Relaxed crystal structures

Rb2GeF6 (P63mc), relaxed in PBE:
{"group": "P6_3mc", "cell": {"a": 6.093, "c": 9.969}, "sites": [["Rb", "2a", 0, 0, 0], ["Rb", "2b", "1/3", "2/3", 0.2236], ["Ge", "2b", "1/3", "2/3", 0.8389], ["F", "6c", 0.189, 0.811, 0.7364], ["F", "6c", 0.4746, 0.5254, 0.9468]]}

Rb2HfF6 (P-3m1), relaxed in PBE:
{"group": "P-3m1", "cell": {"a": 6.246, "c": 4.965}, "sites": [["Hf", "1a", 0, 0, 0], ["Rb", "2d", "1/3", "2/3", 0.6851], ["F", "6i", 0.1558, 0.8442, 0.2247]]}

BaGeF6 (R-3m), relaxed in PBE:
{"group": "R-3m", "cell": {"a": 10.726, "c": 6.661}, "sites": [["Ge", "3a", 0, 0, 0], ["Ba", "3b", 0, 0, 0.5], ["F", "18h", 0.0788, 0.9212, 0.8331]]}

BaGeF6 (R-3m), relaxed in PBE:
{"group": "R-3m", "cell": {"a": 7.489, "c": 7.211}, "sites": [["Ge", "3a", 0, 0, 0], ["Ba", "3b", 0, 0, 0.5], ["F", "18h", 0.113, 0.887, 0.1522]]}

RbYbF3 (Pm-3m), relaxed in PBE:
{"group": "Pm-3m", "cell": {"a": 4.617}, "sites": [["Rb", "1a", 0, 0, 0], ["Yb", "1b", 0.5, 0.5, 0.5], ["F", "3c", 0, 0.5, 0.5]]}

RbBiF4 (P4/mmm), relaxed in PBE:
{"group": "P4/mmm", "cell": {"a": 4.053, "c": 6.658}, "sites": [["Rb", "1a", 0, 0, 0], ["Bi", "1d", 0.5, 0.5, 0.5], ["F", "4i", 0, 0.5, 0.301]]}

RbBi2F7 (P-1), relaxed in PBE:
{"group": "P-1", "cell": {"a": 4.538, "b": 7.582, "c": 6.283, "alpha": 73.33, "beta": 88.61, "gamma": 71.84}, "sites": [["Rb", "1a", 0, 0, 0], ["Bi", "2i", 0.2971, 0.2903, 0.4201], ["F", "2i", 0.1434, 0.7728, 0.676], ["F", "2i", 0.5064, 0.033, 0.7018], ["F", "2i", 0.9392, 0.6395, 0.2909], ["F", "1h", 0.5, 0.5, 0.5]]}

RbLa2F7 (P-1), relaxed in PBE:
{"group": "P-1", "cell": {"a": 5.719, "b": 7.289, "c": 6.401, "alpha": 71.21, "beta": 104.06, "gamma": 65.91}, "sites": [["Rb", "1a", 0, 0, 0], ["La", "2i", 0.2347, 0.3417, 0.3604], ["F", "2i", 0.1614, 0.5861, 0.9708], ["F", "2i", 0.7122, 0.0268, 0.5578], ["F", "2i", 0.8508, 0.7057, 0.2893], ["F", "1h", 0.5, 0.5, 0.5]]}

RbLuF4 (P4/mmm), relaxed in PBE:
{"group": "P4/mmm", "cell": {"a": 3.843, "c": 6.627}, "sites": [["Rb", "1a", 0, 0, 0], ["Lu", "1d", 0.5, 0.5, 0.5], ["F", "4i", 0, 0.5, 0.3111]]}

LuGeF5 (P21), relaxed in PBE:
{"group": "P2_1", "cell": {"a": 6.835, "b": 7.897, "c": 4.286, "beta": 74.15}, "sites": [["Lu", "2a", 0.0781, 0, 0.0864], ["Ge", "2a", 0.4329, 0.2917, 0.4128], ["F", "2a", 0.1376, -0.0301, 0.5606], ["F", "2a", 0.2564, 0.237, 0.1462], ["F", "2a", 0.0675, 0.7245, 0.0563], ["F", "2a", 0.4189, -0.0614, -0.0759], ["F", "2a", 0.2406, 0.4693, 0.6081]]}

BiGeF5 (P21), relaxed in PBE:
{"group": "P2_1", "cell": {"a": 7.04, "b": 8.678, "c": 4.524, "beta": 99.09}, "sites": [["Bi", "2a", 0.071, 0, -0.0694], ["Ge", "2a", 0.4541, 0.3064, 0.2197], ["F", "2a", 0.1059, -0.0262, 0.4315], ["F", "2a", 0.302, 0.2181, -0.1205], ["F", "2a", 0.0546, 0.7461, -0.078], ["F", "2a", 0.4005, -0.0794, 0.0331], ["F", "2a", 0.2662, 0.4703, 0.2078]]}
